Relaxed crystal structures

KVF3 (P63/mmc), relaxed in r2SCAN+U:
{"group": "P6_3/mmc", "cell": {"a": 5.785, "c": 5.302}, "sites": [["K", "2d", "1/3", "2/3", 0.75], ["V", "2a", 0, 0, 0], ["F", "6h", 0.1585, 0.317, 0.25]]}

AgVF7 (Cccm), relaxed in r2SCAN+U:
{"group": "Cccm", "cell": {"a": 5.473, "b": 12.547, "c": 8.143}, "sites": [["Ag", "4c", 0, 0, 0], ["V", "4e", 0.25, 0.25, 0], ["F", "4a", 0, 0, 0.25], ["F", "8k", 0.25, 0.25, 0.214], ["F", "8l", 0.0306, 0.8319, 0], ["F", "8l", 0.0783, 0.3697, 0]]}

VTcOF5 (P2/c), relaxed in r2SCAN+U:
{"group": "P2/c", "cell": {"a": 5.411, "b": 5.208, "c": 7.36, "beta": 94.29}, "sites": [["Tc", "2a", 0, 0, 0], ["V", "2b", 0.5, 0.5, 0], ["O", "2e", 0, 0.924, 0.25], ["F", "2f", 0.5, 0.6091, 0.25], ["F", "4g", 0.3176, 0.1905, 0.0574], ["F", "4g", 0.8104, 0.3202, 0.0502]]}

RuVO2F6 (Pc), relaxed in r2SCAN+U:
{"group": "Pc", "cell": {"a": 8.005, "b": 5.022, "c": 7.234, "beta": 98.6}, "sites": [["Ru", "2a", 0, 0.0069, 0], ["V", "2a", 0.3577, 0.5271, 0.0754], ["O", "2a", 0.0117, 0.9215, 0.2503], ["O", "2a", 0.3399, 0.6173, 0.282], ["F", "2a", 0.2191, 0.2063, 0.074], ["F", "2a", 0.1371, 0.6771, 0.9644], ["F", "2a", 0.8058, 0.8185, 0.9342], ["F", "2a", 0.8871, 0.3139, 0.0347], ["F", "2a", 0.4474, 0.8005, -0.0138], ["F", "2a", 0.5324, 0.3265, 0.1104]]}

RuVO2F6 (P1), relaxed in r2SCAN+U:
{"group": "P1", "cell": {"a": 5.025, "b": 5.102, "c": 10.983, "alpha": 77.03, "beta": 89.7, "gamma": 89.35}, "sites": [["Ru", "1a", 0, 0, 0], ["Ru", "1a", 0.4971, 0.501, 0.0001], ["V", "1a", 0.2528, 0.9176, 0.6853], ["V", "1a", 0.7484, 0.0897, 0.3143], ["O", "1a", 0.1909, 0.3044, 0.0158], ["O", "1a", 0.3115, 0.8005, 0.0327], ["O", "1a", 0.6971, 0.2191, 0.9702], ["O", "1a", 0.8066, 0.7112, 0.9849], ["F", "1a", 0.0174, 0.3021, 0.2782], ["F", "1a", 0.0897, 0.0806, 0.8207], ["F", "1a", 0.1015, 0.1714, 0.5796], ["F", "1a", 0.4009, 0.7611, 0.5801], ["F", "1a", 0.4222, 0.6279, 0.8209], ["F", "1a", 0.4751, 0.9088, 0.2868], ["F", "1a", 0.5253, 0.0971, 0.7154], ["F", "1a", 0.5748, 0.3777, 0.1797], ["F", "1a", 0.6029, 0.2471, 0.4197], ["F", "1a", 0.9021, 0.838, 0.4199], ["F", "1a", 0.9093, 0.9245, 0.1798], ["F", "1a", 0.9823, 0.7066, 0.7198]]}

RuVO2F6 (Pc), relaxed in r2SCAN+U:
{"group": "Pc", "cell": {"a": 9.692, "b": 4.883, "c": 5.395, "beta": 93.15}, "sites": [["Ru", "2a", 0, 0.7749, 0], ["V", "2a", 0.5029, 0.768, 0.5752], ["O", "2a", 0.9469, 0.9629, 0.2706], ["O", "2a", 0.455, 0.9416, 0.8091], ["F", "2a", 0.0669, 0.5409, 0.7191], ["F", "2a", 0.179, 0.9039, 0.0349], ["F", "2a", 0.8358, 0.5838, 0.9613], ["F", "2a", 0.5645, 0.5407, 0.217], ["F", "2a", 0.6688, 0.8882, 0.5345], ["F", "2a", 0.3501, 0.6218, 0.4555]]}

RuVO2F6 (P21), relaxed in r2SCAN+U:
{"group": "P2_1", "cell": {"a": 9.672, "b": 4.936, "c": 5.377, "beta": 92.74}, "sites": [["Ru", "2a", -0.0001, 0, 0.7756], ["V", "2a", 0.5136, -0.0782, 0.2705], ["O", "2a", 0.9418, 0.2141, 0.0281], ["O", "2a", 0.4458, 0.1836, 0.5352], ["F", "2a", 0.0591, 0.7977, 0.4704], ["F", "2a", 0.1722, 0.1614, 0.7839], ["F", "2a", 0.8265, 0.8525, 0.7144], ["F", "2a", 0.5572, 0.785, 0.9789], ["F", "2a", 0.656, 0.1376, 0.2856], ["F", "2a", 0.3377, 0.8696, 0.2151]]}
